Relaxed structures from a DFT study of an ordered monolayer of the phosphonic acid C10H6F17O3P (R-PO(OH)2 → RPO3H* + H*, R = 1H,1H,2H,2H-perfluorodecyl, H* on a surface anion) on bare anatase TiO2(101)

They can include metastable forms, forms that only their symmetry keeps from distorting, and reference structures, such as a clean host or a free molecule. Many lattices were held, and may come from another functional. Learned potentials proposed many of the starting structures, and made any amorphous part.

A slab (20 C, 34 F, 12 H, 54 O, 2 P and 24 Ti atoms), relaxed in rev-vdW-DF2 with the first 18 atoms held:
146
Lattice="-5.6626 -5.1237 0 5.6626 -5.1237 0 0 0 48" pbc="T T F"
O -0.002 -8.722 1
O -1.889 -3.598 1
O 1.886 -3.598 1
O -1.889 -6.62 1.66
O 1.886 -6.62 1.66
O -0.002 -1.496 1.66
Ti -0.001 -7.128 1.879
Ti -1.889 -2.004 1.879
Ti 1.886 -2.004 1.879
Ti -0.002 -9.903 2.408
O -3.777 -5.164 2.402
O -0.002 -5.164 2.402
O 3.773 -5.164 2.402
Ti -1.89 -4.779 2.408
Ti 1.885 -4.779 2.408
O -0.001 -8.077 3.378
O -1.889 -2.953 3.378
O 1.886 -2.953 3.378
O -1.887 -5.212 4.483
O 1.882 -5.211 4.491
O -0.002 -0.083 4.482
Ti 0 -8.586 5.321
Ti -1.895 -3.457 5.314
Ti 1.886 -3.472 5.328
O -1.888 -8.167 5.388
O 1.884 -8.166 5.397
O -0.004 -3.049 5.396
O -3.776 -6.677 5.985
O -0.002 -6.676 6.001
O 3.77 -6.678 5.99
Ti -1.891 -6.312 6.07
Ti 1.885 -6.3 6.097
Ti 0 -1.188 6.071
O -0.009 -9.602 6.89
O -1.906 -4.484 6.883
O 1.9 -4.478 6.898
O 0.007 -1.557 8.024
O -1.895 -6.682 8.064
O 1.882 -6.674 8.069
Ti 0 -9.992 8.812
Ti -1.901 -4.856 8.79
Ti 1.883 -4.888 8.85
O -0.004 -4.48 8.903
O -3.785 -4.477 8.951
O 3.773 -4.464 8.954
O -1.896 -2.994 9.514
O -0.003 -8.127 9.582
O 1.887 -2.997 9.563
Ti -0.005 -2.634 9.633
Ti -1.891 -7.746 9.681
Ti 1.883 -7.737 9.716
O -1.87 -5.875 10.426
O -0.026 -0.818 10.384
O 1.865 -5.895 10.457
O 1.946 -8.073 11.627
O -0.027 -3.014 11.573
O -1.909 -8.029 11.665
Ti -1.91 -6.169 12.293
Ti 0.032 -1.132 12.303
Ti 1.857 -6.247 12.429
O -3.779 -5.84 12.431
O 3.782 -5.841 12.525
O -0.03 -5.897 12.562
O 0.007 -9.43 12.833
O -1.921 -4.382 13.221
O 1.902 -4.4 13.206
Ti 3.847 -4.049 13.232
Ti -3.787 -3.932 13.303
Ti 0.008 -3.921 13.264
O 0.095 -2.178 13.888
O 1.898 -7.322 13.991
O -2.182 -7.256 14.08
H -3.14 -7.16 14.289
O -4.358 -4.647 15.113
O 4.393 -4.445 15.114
O -0.021 -4.474 15.184
H -1.497 -6.787 15.39
H 1.703 -6.715 15.354
H -0.114 -1.858 15.391
P -0.009 -10.033 15.888
O -1.104 -6.491 16.302
O 1.466 -6.274 16.266
P 0.108 -5.492 16.301
O -0.138 -1.316 16.259
H 0.568 -8.278 17.375
C 0.078 -9.254 17.503
H -1.913 -8.39 17.631
H -1.539 -3.276 17.601
H 0.901 -3.908 17.831
C 0.121 -4.686 17.892
H -4.914 -4.769 18.104
H 3.843 -4.943 18.247
C 4.374 -3.98 18.187
H -2.009 -4.849 18.318
C -1.228 -4.074 18.295
H 0.448 -5.429 18.635
C -1.092 -8.595 19.606
F -0.245 -7.494 19.61
F -2.912 -7.082 19.59
F 2.773 -7.066 19.592
C -1.087 -3.483 19.688
F -0.224 -2.402 19.656
F 2.359 -4.067 20.181
F -3.328 -4.033 20.208
C -2.429 -3.007 20.33
C 3.244 -3.029 20.301
F -0.493 -9.569 20.368
F -0.535 -4.427 20.527
C -2.306 -7.752 21.816
F -4.118 -6.199 21.823
F 1.518 -6.159 21.839
C -2.335 -2.593 21.844
F -1.407 -6.729 21.913
F -1.431 -1.574 21.938
F 1.08 -8.27 22.388
F 1.114 -3.187 22.378
C 1.982 -7.254 22.508
F -1.881 -3.669 22.549
F 3.825 -3.711 22.5
C 2.013 -2.168 22.492
C -3.518 -6.923 24.018
C 2.115 -6.893 24.037
F -5.332 -5.368 24.05
F -2.623 -5.899 24.141
F 0.301 -5.34 24.077
F 3.017 -5.876 24.162
F -0.131 -7.46 24.606
F -0.11 -2.362 24.576
C 0.776 -6.445 24.723
F -3.084 -2.866 24.703
F 2.614 -2.891 24.687
C 0.8 -1.35 24.698
C 0.908 -6.096 26.246
C 0.924 -1.003 26.222
F -0.944 -4.557 26.348
F 4.74 -4.583 26.322
F -3.853 -5.1 26.379
F 1.794 -5.07 26.399
F 1.363 -7.189 26.924
F -1.336 -6.65 26.912
C -0.424 -5.654 26.939
F 1.377 -2.096 26.9
F -1.326 -1.552 26.872
C -0.41 -0.561 26.91
F -0.149 -5.357 28.23
F -0.141 -0.273 28.204

A slab (20 C, 34 F, 12 H, 54 O, 2 P and 24 Ti atoms), relaxed in rev-vdW-DF2 with the first 18 atoms held:
146
Lattice="-9.4376 5.1237 0 -1.8875 -5.1237 0 0 0 48" pbc="T T F"
O -1.889 -3.598 1
O -7.552 1.525 1
O -3.777 1.525 1
O -7.552 -1.496 1.66
O -3.777 -1.496 1.66
O -9.44 3.627 1.66
Ti -5.664 -2.004 1.879
Ti -1.889 -2.004 1.879
Ti -7.551 3.12 1.879
Ti -1.89 -4.779 2.408
O -9.439 -0.04 2.402
O -5.664 -0.04 2.402
O -1.889 -0.04 2.402
Ti -7.552 0.345 2.408
Ti -3.777 0.345 2.408
O -5.664 -2.953 3.378
O -1.889 -2.953 3.378
O -7.552 2.171 3.378
O -7.55 -0.089 4.479
O -3.775 -0.091 4.493
O -9.441 5.035 4.482
Ti -1.895 -3.464 5.318
Ti -3.769 1.637 5.331
Ti -7.552 1.659 5.313
O -3.777 -3.051 5.4
O -9.44 2.071 5.398
O -5.662 2.07 5.395
O -5.662 -1.557 5.995
O -1.89 -1.56 5.994
O -7.552 3.566 5.981
Ti -7.546 -1.199 6.066
Ti -3.781 -1.188 6.106
Ti -9.441 3.934 6.072
O -1.902 -4.484 6.886
O -7.548 0.636 6.883
O -3.771 0.633 6.904
O -7.552 -1.57 8.037
O -9.433 3.568 8.042
O -3.776 -1.571 8.071
Ti -1.905 -4.855 8.806
Ti -7.554 0.259 8.787
Ti -3.766 0.206 8.854
O -5.665 0.634 8.934
O -9.44 0.661 8.913
O -1.893 0.623 8.972
O -5.657 -3.01 9.541
O -1.902 -2.997 9.54
O -7.546 2.107 9.581
Ti -9.438 2.499 9.647
Ti -5.648 2.479 9.647
Ti -3.787 -2.626 9.743
O -7.572 -0.8 10.383
O -9.424 4.35 10.409
O -3.806 -0.807 10.461
O -9.521 2.173 11.577
O -5.545 2.177 11.623
O -3.796 -2.99 11.682
Ti -7.569 -1.066 12.262
Ti -9.51 4.063 12.31
Ti -3.773 -1.171 12.459
O -9.454 -0.747 12.452
O -5.659 -0.73 12.518
O -1.921 -0.689 12.453
O -7.554 0.816 12.783
Ti -9.426 1.115 13.15
O -1.882 -4.425 13.211
Ti -5.662 1.119 13.218
O -3.807 0.727 13.32
Ti -3.793 -3.944 13.418
O -9.492 2.912 13.886
O -3.735 -2.2 14.04
O -5.738 2.991 13.962
H -6.354 3.182 14.704
H -9.727 3.213 14.855
O -8.891 0.566 15.058
O -6.276 0.652 15.091
O -1.82 0.444 15.232
H -3.421 -1.706 15.624
P -7.602 0.891 15.829
O -9.974 3.588 16.225
O -7.581 2.434 16.255
P -1.712 -0.569 16.381
H -8.478 2.887 16.361
O -3.09 -1.344 16.511
H -7.514 -1.15 17.027
C -7.585 -0.093 17.333
H -2.588 -4.065 17.708
H -8.563 0.044 17.826
H -5.46 0.202 17.767
C -1.486 0.315 17.93
H -2.401 0.872 18.187
C -6.437 0.299 18.27
H -6.55 1.34 18.606
H -9.8 3.719 18.669
F -6.083 -1.894 19.119
C -1.047 -0.633 19.054
H -1.91 -1.149 19.5
C -6.418 -0.602 19.491
F -10.511 0.74 19.631
F -7.668 -0.662 20.077
F -4.143 -0.342 20.108
C -0.31 0.108 20.151
C -5.417 -0.128 20.588
F -2.99 -4.026 20.691
F -8.363 3.4 20.728
F -5.591 1.215 20.757
C -9.274 4.264 21.284
F -0.928 -1.587 21.676
F -5.9 -2.116 21.82
C -5.574 -0.807 21.993
F -9.494 0.596 22.173
F -3.433 -1.723 22.456
C -10.541 -0.194 22.557
F -6.597 -0.181 22.644
F -3.682 0.471 22.711
C -4.281 -0.744 22.882
F -2.067 -4.535 23.121
F -7.102 3.2 23.078
C -8.128 3.908 23.633
F -9.141 3.047 23.954
C -4.564 -0.948 24.412
F -5.416 -2.008 24.556
F -8.432 0.228 24.699
F -2.317 -0.311 24.918
F -5.168 0.179 24.884
F -2.816 -2.477 24.962
C -9.514 -0.56 24.971
C -3.272 -1.227 25.263
F -10.512 0.217 25.48
F -6.402 2.575 25.532
C -7.217 3.524 26.077
F -8.348 2.913 26.542
C -3.492 -1.149 26.811
F -7.081 -0.651 26.909
F -4.495 -2.012 27.152
F -3.854 0.121 27.156
C -8.352 -0.958 27.293
F -1.819 -2.77 27.443
F -1.231 -0.649 27.439
C -2.243 -1.511 27.681
F -8.984 0.189 27.68
F -5.9 2.015 28.207
C -6.367 3.237 28.549
F -2.592 -1.413 28.984
F -7.572 3.098 29.144
F -7.4 -1.325 29.434

A slab (20 C, 34 F, 12 H, 54 O, 2 P and 24 Ti atoms), relaxed in rev-vdW-DF2 with the first 18 atoms held:
146
Lattice="-5.6626 -5.1237 0 5.6626 -5.1237 0 0 0 48" pbc="T T F"
O -0.002 -8.722 1
O -1.889 -3.598 1
O 1.886 -3.598 1
O -1.889 -6.62 1.66
O 1.886 -6.62 1.66
O -0.002 -1.496 1.66
Ti -0.001 -7.128 1.879
Ti -1.889 -2.004 1.879
Ti 1.886 -2.004 1.879
Ti -0.002 -9.903 2.408
O -3.777 -5.164 2.402
O -0.002 -5.164 2.402
O 3.773 -5.164 2.402
Ti -1.89 -4.779 2.408
Ti 1.885 -4.779 2.408
O -0.001 -8.077 3.378
O -1.889 -2.953 3.378
O 1.886 -2.953 3.378
O -1.891 -5.206 4.476
O 1.886 -5.211 4.486
O -0.003 -0.088 4.486
Ti -0.004 -8.597 5.327
Ti 1.883 -3.475 5.322
Ti -1.89 -3.443 5.325
O -1.892 -8.17 5.392
O 1.883 -8.171 5.396
O -0.002 -3.046 5.393
O -3.778 -6.675 5.987
O -0.006 -6.677 5.987
O 3.772 -6.679 5.99
Ti -1.892 -6.298 6.036
Ti 1.877 -6.312 6.09
Ti 0.005 -1.183 6.085
O -0.001 -9.614 6.894
O -1.891 -4.478 6.887
O 1.877 -4.485 6.894
O -1.894 -6.672 8.022
O 1.889 -6.694 8.048
O -0.009 -1.574 8.057
Ti -0.003 -10.035 8.837
Ti 1.875 -4.912 8.824
Ti -1.892 -4.839 8.816
O -3.782 -4.491 8.937
O -0.005 -4.491 8.944
O 3.767 -4.493 8.925
O -0.01 -8.129 9.512
Ti -1.894 -7.74 9.55
O 1.885 -3.009 9.537
O -1.892 -3.014 9.573
Ti 1.864 -7.77 9.709
Ti 0.013 -2.631 9.704
O -1.904 -5.923 10.418
O 1.874 -5.935 10.427
O 0.002 -0.811 10.438
O -1.867 -8.11 11.531
O 1.824 -8.145 11.617
O 0.031 -3.018 11.639
Ti -1.906 -6.161 12.33
Ti 1.848 -6.296 12.37
O 3.764 -5.867 12.412
Ti 0.002 -1.177 12.413
O -3.791 -5.872 12.49
O -0.014 -5.885 12.482
Ti 3.767 -3.989 12.991
O -0.052 -9.563 13.25
O -1.894 -4.422 13.176
O 1.907 -4.445 13.225
Ti 0.017 -3.969 13.344
Ti -3.817 -3.974 13.367
O -1.944 -7.427 13.947
O 1.93 -7.343 13.944
O -0.035 -2.224 13.983
H -2.273 -7.104 14.857
H 2.097 -6.653 15.194
O -3.827 -4.581 15.209
O 0.07 -4.632 15.228
H 0.175 -1.672 15.41
O 2.118 -6.033 16.039
O -2.705 -6.564 16.311
O 0.396 -1.251 16.322
P -3.894 -5.599 16.366
P 0.744 -5.383 16.378
H -1.229 -6.437 16.677
O -0.222 -6.505 16.892
H 1.795 -3.496 17.39
H -0.098 -8.645 17.664
C 1.151 -4.314 17.754
H -3.249 -3.856 17.829
C -3.936 -4.713 17.94
H -0.572 -2.979 17.878
C 0.331 -9.354 18.386
H 1.745 -4.943 18.44
C -0.107 -3.797 18.45
H 5.31 -5.085 18.496
H -0.839 -4.611 18.571
H -3.51 -5.391 18.697
F 1.253 -7.534 19.623
F -1.403 -7.154 19.638
C 0.449 -8.658 19.736
C 0.226 -3.3 19.841
F 1.107 -2.232 19.778
F -1.584 -1.789 19.915
F 3.872 -4.113 20.295
C -0.906 -8.196 20.383
F -1.934 -3.894 20.543
F -4.601 -4.386 20.629
F 0.844 -4.294 20.564
C -1.051 -2.85 20.608
C -0.802 -7.745 21.892
F -2.586 -6.15 21.895
F 0.108 -6.727 21.955
C -0.87 -2.45 22.109
F 2.971 -6.035 22.177
F 0.032 -1.427 22.163
F 2.599 -3.123 22.457
F -0.351 -8.804 22.622
C -2.138 -7.251 22.565
F -3.088 -3.029 22.729
F -0.369 -3.531 22.773
C -2.194 -2.004 22.826
C -1.986 -6.877 24.093
F -1.074 -5.866 24.196
F -3.783 -5.301 24.155
C 3.644 -6.769 24.346
F 4.55 -5.754 24.449
F 1.857 -5.188 24.439
F 1.427 -2.285 24.709
F -1.524 -7.969 24.768
C -3.311 -6.407 24.799
F 1.39 -7.31 24.919
F -1.538 -2.743 24.996
C 2.317 -6.316 25.056
C -3.145 -6.051 26.32
F 0.682 -9.617 26.448
F -2.24 -5.039 26.449
C 2.467 -6.007 26.585
F 0.624 -4.46 26.723
F 3.37 -4.997 26.751
F -2.694 -7.147 26.996
C -4.454 -5.584 27.041
F 0.287 -1.448 27.056
F 2.915 -7.12 27.235
F 0.227 -6.558 27.262
C 1.144 -5.566 27.296
F -4.141 -5.269 28.319
F 1.43 -5.288 28.589

A slab (10 C, 17 F, 6 H, 35 O, 1 P and 16 Ti atoms), relaxed in rev-vdW-DF2 with the first 12 atoms held:
85
Lattice="1.8875 5.1237 0 -7.5501 0 0 0 0 48" pbc="T T F"
O -3.777 1.525 1
O -0.002 1.525 1
O -5.664 3.627 1.66
O -1.889 3.627 1.66
Ti -3.776 3.12 1.878
Ti -0.001 3.12 1.878
Ti -3.777 0.345 2.408
Ti -0.002 0.345 2.408
O -3.777 5.083 2.402
O -0.002 5.083 2.402
O -3.776 2.171 3.378
O -0.001 2.171 3.378
O -5.664 5.037 4.482
O -1.893 5.033 4.485
Ti -3.776 1.651 5.332
Ti -0.008 1.66 5.312
O -5.667 2.077 5.39
O -1.891 2.07 5.4
O -3.777 3.564 6
O -0.006 3.571 5.978
Ti -5.666 3.928 6.072
Ti -1.892 3.944 6.08
O -3.788 0.632 6.893
O 0.003 0.642 6.887
O -5.69 3.557 8.037
O -1.866 3.56 8.059
Ti -0.018 0.262 8.791
Ti -3.769 0.229 8.855
O -5.67 0.63 8.944
O -1.889 0.652 8.931
O -3.777 2.133 9.493
O -0.006 2.1 9.612
Ti -5.656 2.479 9.648
Ti -1.894 2.52 9.682
O -5.695 4.321 10.385
O -1.875 4.332 10.447
O -2.035 2.141 11.628
O -5.526 2.175 11.611
Ti -5.7 4.085 12.264
Ti -1.902 3.939 12.468
O -3.772 4.412 12.479
O -0.024 4.353 12.48
O -0.016 0.825 12.794
Ti -5.671 1.119 13.184
Ti -1.921 1.149 13.25
O -3.786 0.676 13.35
O -5.673 2.982 13.94
O -1.842 2.87 14.001
H -6.223 3.195 14.726
O -1.294 0.429 15.09
O -6.247 0.64 15.056
H -0.859 2.869 15.364
P -0.02 0.924 15.79
O -0.147 2.508 15.997
H -3.414 4.869 17.074
H -5.913 4.252 17.295
C -7.411 0.154 17.413
C -5.946 0.143 17.874
H -0.52 0.679 18.123
H -5.594 1.16 18.107
F -1.741 3.447 18.573
F -4.352 3.133 18.889
C -3.855 4.41 19.102
F -3.656 0.384 19.402
C -2.348 4.27 19.493
F -4.531 4.924 20.186
F -0.388 2.064 20.574
F 0.244 4.192 20.587
C -2.078 3.709 20.926
F -2.875 2.622 21.13
C -0.588 3.279 21.169
F -2.401 4.678 21.834
F -5.53 2.685 22.045
C -0.223 3.169 22.692
F -6.768 1.01 22.821
C -6.474 2.334 22.968
F -0.052 4.433 23.179
F -1.262 2.576 23.349
F -3.75 1.61 23.854
C -5.883 2.554 24.399
F -5.386 3.819 24.482
C -4.721 1.584 24.793
F -5.159 0.317 24.937
F 0.667 2.404 25.318
F -4.199 1.996 25.97

A slab (10 C, 17 F, 6 H, 35 O, 1 P and 16 Ti atoms), relaxed in rev-vdW-DF2 with the first 12 atoms held:
85
Lattice="1.8875 5.1237 0 -7.5501 0 0 0 0 48" pbc="T T F"
O -3.777 1.525 1
O -0.002 1.525 1
O -5.664 3.627 1.66
O -1.889 3.627 1.66
Ti -3.776 3.12 1.878
Ti -0.001 3.12 1.878
Ti -3.777 0.345 2.408
Ti -0.002 0.345 2.408
O -3.777 5.083 2.402
O -0.002 5.083 2.402
O -3.776 2.171 3.378
O -0.001 2.171 3.378
O -5.663 5.037 4.481
O -1.893 5.034 4.485
Ti -0.005 1.649 5.319
Ti -3.78 1.655 5.317
O -5.665 2.073 5.393
O -1.892 2.071 5.395
O -3.776 3.565 5.996
O -0.005 3.569 5.978
Ti -5.668 3.93 6.083
Ti -1.889 3.932 6.081
O -3.776 0.635 6.888
O -0.007 0.64 6.89
O -5.686 3.555 8.031
O -1.869 3.565 8.066
Ti -0.006 0.241 8.817
Ti -3.774 0.255 8.806
O -5.666 0.63 8.929
O -1.89 0.66 8.938
O -3.773 2.134 9.51
O -0.008 2.1 9.601
Ti -5.669 2.487 9.664
Ti -1.894 2.501 9.692
O -5.694 4.31 10.389
O -1.865 4.36 10.436
O -5.564 2.141 11.586
O -1.986 2.197 11.664
Ti -5.625 3.996 12.327
Ti -1.924 4.066 12.334
O -3.77 4.421 12.435
O -0.004 4.406 12.487
O 0.009 0.815 12.836
Ti -1.83 1.081 13.236
O -3.784 0.673 13.341
Ti -5.672 1.209 13.278
O -5.633 2.952 13.913
O -1.933 2.938 13.991
H -1.82 3.261 14.902
O -6.258 0.605 15.133
O -1.305 0.589 15.09
H -5.653 3.321 15.431
P -0.01 0.271 15.881
O -5.691 3.871 16.3
H -2.269 1.377 17.209
H 0.192 2.218 17.208
C -0.11 1.181 17.432
C -1.538 1.116 17.992
H -6.921 0.764 18.136
H -1.78 0.101 18.34
F -3.899 2.931 18.623
F -1.315 3.341 18.819
C -1.747 2.065 19.15
F -3.788 0.918 19.55
C -3.248 2.176 19.569
F -1.017 1.671 20.249
F -5.242 4.389 20.583
F -5.821 2.247 20.696
C -3.509 2.796 20.979
F -2.732 3.908 21.121
C -5.004 3.205 21.225
F -3.15 1.876 21.923
F -0.056 3.81 22.086
C -5.354 3.371 22.747
F -0.736 0.389 22.848
C 0.88 4.186 23.007
F -5.487 2.125 23.288
F -4.324 4.016 23.366
F -1.832 4.926 23.873
C 0.287 3.966 24.438
F -0.207 2.7 24.518
C -0.877 4.934 24.828
F -2.324 1.073 24.998
F 1.285 4.117 25.359
F -1.421 4.508 25.99

A slab (10 C, 17 F, 6 H, 35 O, 1 P and 16 Ti atoms), relaxed in rev-vdW-DF2 with the first 12 atoms held:
85
Lattice="1.8875 5.1237 0 -7.5501 0 0 0 0 48" pbc="T T F"
O -3.777 1.525 1
O -0.002 1.525 1
O -5.664 3.627 1.66
O -1.889 3.627 1.66
Ti -3.776 3.12 1.878
Ti -0.001 3.12 1.878
Ti -3.777 0.345 2.408
Ti -0.002 0.345 2.408
O -3.777 5.083 2.402
O -0.002 5.083 2.402
O -3.776 2.171 3.378
O -0.001 2.171 3.378
O -5.662 5.037 4.482
O -1.893 5.033 4.484
Ti -3.78 1.657 5.322
Ti -0.002 1.653 5.327
O -5.664 2.076 5.391
O -1.892 2.071 5.397
O -3.776 3.565 5.998
O -0.004 3.57 5.979
Ti -5.666 3.939 6.076
Ti -1.889 3.935 6.075
O -3.784 0.631 6.888
O 0 0.639 6.893
O -5.685 3.552 8.033
O -1.867 3.56 8.063
Ti -3.776 0.249 8.812
Ti -0.008 0.228 8.837
O -5.668 0.615 8.944
O -1.891 0.654 8.93
O -3.775 2.131 9.491
O -0.008 2.092 9.61
Ti -5.669 2.489 9.65
Ti -1.894 2.496 9.675
O -5.718 4.299 10.4
O -1.85 4.346 10.44
O -5.529 2.131 11.575
O -2.015 2.169 11.651
Ti -1.915 4.02 12.339
Ti -5.634 3.962 12.367
O -3.768 4.376 12.442
O -0.008 4.363 12.511
O -0.001 0.801 12.806
Ti -1.827 1.066 13.219
Ti -5.635 1.166 13.22
O -3.771 0.658 13.314
O -5.724 2.906 13.928
O -1.906 2.909 13.999
H -1.462 3.13 14.845
O -6.214 0.463 15.022
O -1.269 0.585 15.132
H 0.852 2.866 15.244
P 0.083 0.925 15.786
O 0.198 2.516 15.953
H -3.404 4.866 17.09
H -5.932 4.299 17.332
C -7.393 0.188 17.426
C -5.93 0.144 17.894
H -0.485 0.763 18.112
H -5.562 1.153 18.135
F -1.735 3.422 18.558
F -4.343 3.118 18.872
C -3.843 4.391 19.106
F -3.635 0.351 19.405
C -2.334 4.24 19.488
F -4.514 4.885 20.202
F -0.382 2.013 20.554
F 0.263 4.137 20.568
C -2.061 3.666 20.915
F -2.862 2.58 21.112
C -0.573 3.228 21.152
F -2.379 4.629 21.831
F -5.517 2.612 22.023
C -0.205 3.115 22.674
F -6.769 0.948 22.8
C -6.462 2.269 22.947
F -0.024 4.377 23.161
F -1.246 2.53 23.333
F -3.725 1.553 23.828
C -5.864 2.481 24.377
F -5.368 3.746 24.467
C -4.701 1.508 24.761
F -5.134 0.238 24.882
F 0.689 2.324 25.299
F -4.187 1.903 25.948

A slab (20 C, 34 F, 12 H, 86 O, 2 P and 40 Ti atoms), relaxed in rev-vdW-DF2 with the first 30 atoms held:
194
Lattice="-7.5501 -10.2475 0 5.6626 -5.1237 0 0 0 48" pbc="T T F"
O -1.89 -13.846 1
O -3.777 -8.722 1
O -0.002 -8.722 1
O -1.89 -3.598 1
O 1.886 -3.598 1
O -3.777 -11.744 1.66
O -0.002 -11.744 1.66
O -1.889 -6.62 1.66
O 1.886 -6.62 1.66
O -0.002 -1.496 1.66
Ti -1.889 -12.252 1.878
Ti -3.776 -7.128 1.878
Ti -0.001 -7.128 1.878
Ti 3.774 -7.128 1.878
Ti 1.886 -2.004 1.878
Ti -1.89 -15.026 2.408
O -5.664 -10.288 2.402
O -1.889 -10.288 2.402
Ti -3.777 -9.903 2.408
Ti -0.002 -9.903 2.408
O -3.777 -5.164 2.402
O -0.002 -5.164 2.402
O 3.773 -5.164 2.402
Ti -1.89 -4.779 2.408
Ti 1.885 -4.779 2.408
O -1.889 -13.2 3.378
O -3.776 -8.077 3.378
O -0.002 -8.077 3.378
O -1.889 -2.953 3.378
O 1.886 -2.953 3.378
O -3.771 -10.338 4.485
O -0.002 -10.343 4.489
O -1.895 -5.216 4.482
O 1.887 -5.206 4.468
O 0.001 -0.091 4.481
Ti -1.878 -13.71 5.319
Ti -3.774 -8.592 5.316
Ti -0.008 -8.61 5.334
Ti -1.892 -3.487 5.329
Ti 1.885 -3.455 5.33
O -3.771 -13.298 5.392
O -5.662 -8.18 5.399
O -1.892 -8.181 5.396
O 1.885 -8.182 5.393
O -0.002 -3.051 5.39
O -5.664 -11.806 5.985
O -1.885 -11.811 6.001
O -3.777 -6.682 5.989
O -0.004 -6.682 5.973
O 3.775 -6.68 5.982
Ti 1.881 -6.308 6.024
Ti -3.772 -11.443 6.076
Ti 0.006 -11.43 6.096
Ti -1.885 -6.313 6.085
Ti -0.012 -1.191 6.06
O -1.887 -14.745 6.887
O -3.776 -9.613 6.894
O -0.018 -9.624 6.899
O -1.872 -4.498 6.892
O 1.884 -4.487 6.884
O -3.788 -11.826 8.044
O -1.896 -6.712 8.047
O 1.882 -6.693 7.986
O 0.013 -11.832 8.069
O 0.018 -1.576 8.058
Ti -1.862 -15.122 8.802
Ti -3.774 -10.003 8.799
Ti 1.892 -4.878 8.827
Ti -0.013 -10.062 8.871
O -5.659 -9.622 8.947
O 1.885 -9.648 8.901
Ti -1.895 -4.942 8.851
O 3.78 -4.499 8.924
O -1.898 -9.646 8.962
O 0.003 -4.501 8.954
O -1.88 -13.256 9.502
O -0.004 -8.144 9.487
Ti 1.877 -7.766 9.512
O -1.89 -3.023 9.512
O -3.776 -8.157 9.598
O 1.888 -3.042 9.599
Ti -0.023 -2.647 9.647
Ti -3.765 -12.905 9.654
Ti -5.655 -7.75 9.724
Ti -1.879 -7.77 9.704
O -3.806 -11.076 10.406
O 1.915 -5.991 10.369
O -1.905 -5.95 10.434
O -0.004 -0.785 10.438
O 0.008 -11.072 10.47
O 1.844 -8.185 11.489
O -3.631 -13.254 11.609
O -1.797 -8.16 11.614
O -0.077 -2.963 11.631
O -5.767 -8.162 11.651
Ti -3.719 -11.319 12.284
Ti 1.908 -6.304 12.332
Ti 0.042 -1.12 12.312
O -0.018 -5.913 12.429
Ti -0.003 -11.499 12.511
O -5.677 -11.109 12.531
O -1.86 -11.06 12.529
Ti -1.94 -6.372 12.457
O -3.792 -5.935 12.468
O 3.779 -5.901 12.493
O -3.769 -9.489 12.835
O 1.884 -4.36 12.772
Ti 1.866 -9.075 13.04
Ti -0.026 -4.146 13.131
Ti 3.749 -4.041 13.177
O -1.893 -14.73 13.313
Ti -5.65 -9.16 13.309
Ti -1.859 -9.115 13.323
O -1.916 -4.462 13.266
O 0.023 -9.609 13.359
O 1.932 -7.429 13.851
O 0.09 -12.579 14.041
O -3.807 -12.454 13.954
O -1.878 -7.39 13.966
O -0.152 -2.221 14.071
H -1.059 -2.077 14.419
H -4.426 -12.204 14.675
O 0.512 -4.68 14.968
O -5.046 -9.963 15.1
O -2.47 -9.735 15.116
O 3.127 -4.551 15.081
H 0.93 -2.291 15.361
H -4.542 -7.521 15.583
P 1.772 -4.245 15.742
P -3.789 -9.509 15.879
O 1.662 -2.662 15.964
O -3.996 -7.986 16.277
H 1.547 -6.985 16.272
H -3.361 -12.411 16.647
H -1.831 -11.548 16.911
H 3.145 -6.65 16.979
C 2.06 -6.549 17.145
F 1.966 -9.397 17.176
C -2.843 -11.708 17.316
C 1.698 -5.066 17.332
C -3.606 -10.378 17.441
F -2.618 -14.514 17.675
H 0.664 -4.944 17.697
H -4.613 -10.531 17.859
H 2.374 -4.569 18.044
H -3.067 -9.686 18.108
F -0.723 -13.629 18.423
C 2.288 -8.792 18.365
C 1.681 -7.355 18.369
F -2.009 -3.536 18.401
F 0.306 -7.477 18.469
C -2.059 -13.772 18.689
C -2.724 -12.356 18.681
F -2.726 -6.556 18.804
F 0.618 -1.127 18.959
F 0.588 -10.247 19.149
F -3.988 -12.509 19.237
F -1.999 -11.553 19.533
C 1.788 -9.726 19.537
F 2.116 -6.716 19.51
C -2.902 -5.773 19.911
C -2.243 -14.573 20.029
F 4.001 -4.718 20.103
C -6.984 -10.722 20.165
F -1.7 -5.24 20.283
F -3.041 -8.924 20.394
F 1.027 -3.519 20.439
F -5.731 -10.292 20.482
F 1.595 -8.982 20.666
F -1.122 -2.02 20.819
F -4.696 -7.025 20.919
F -1.246 -7.76 20.972
F -1.973 -13.748 21.081
C -3.392 -6.673 21.104
C 0.062 -1.499 21.249
C -2.553 -7.995 21.273
C 1.019 -2.71 21.545
F 2.284 -2.267 21.773
F 0.753 -5.788 21.917
F -3.001 -10.92 22.259
F -0.916 -10.216 22.259
F -3.293 -5.939 22.252
F -0.14 -0.814 22.415
C -2.621 -8.59 22.72
C -2.13 -10.071 22.839
F 2.582 -4.891 22.75
F -0.768 -3.731 22.809
C 0.585 -3.556 22.798
C 1.238 -4.977 22.878
F -3.913 -8.547 23.165
F -1.839 -7.831 23.538
F 0.95 -2.873 23.92
F -2.028 -10.389 24.149
F 0.948 -5.516 24.083
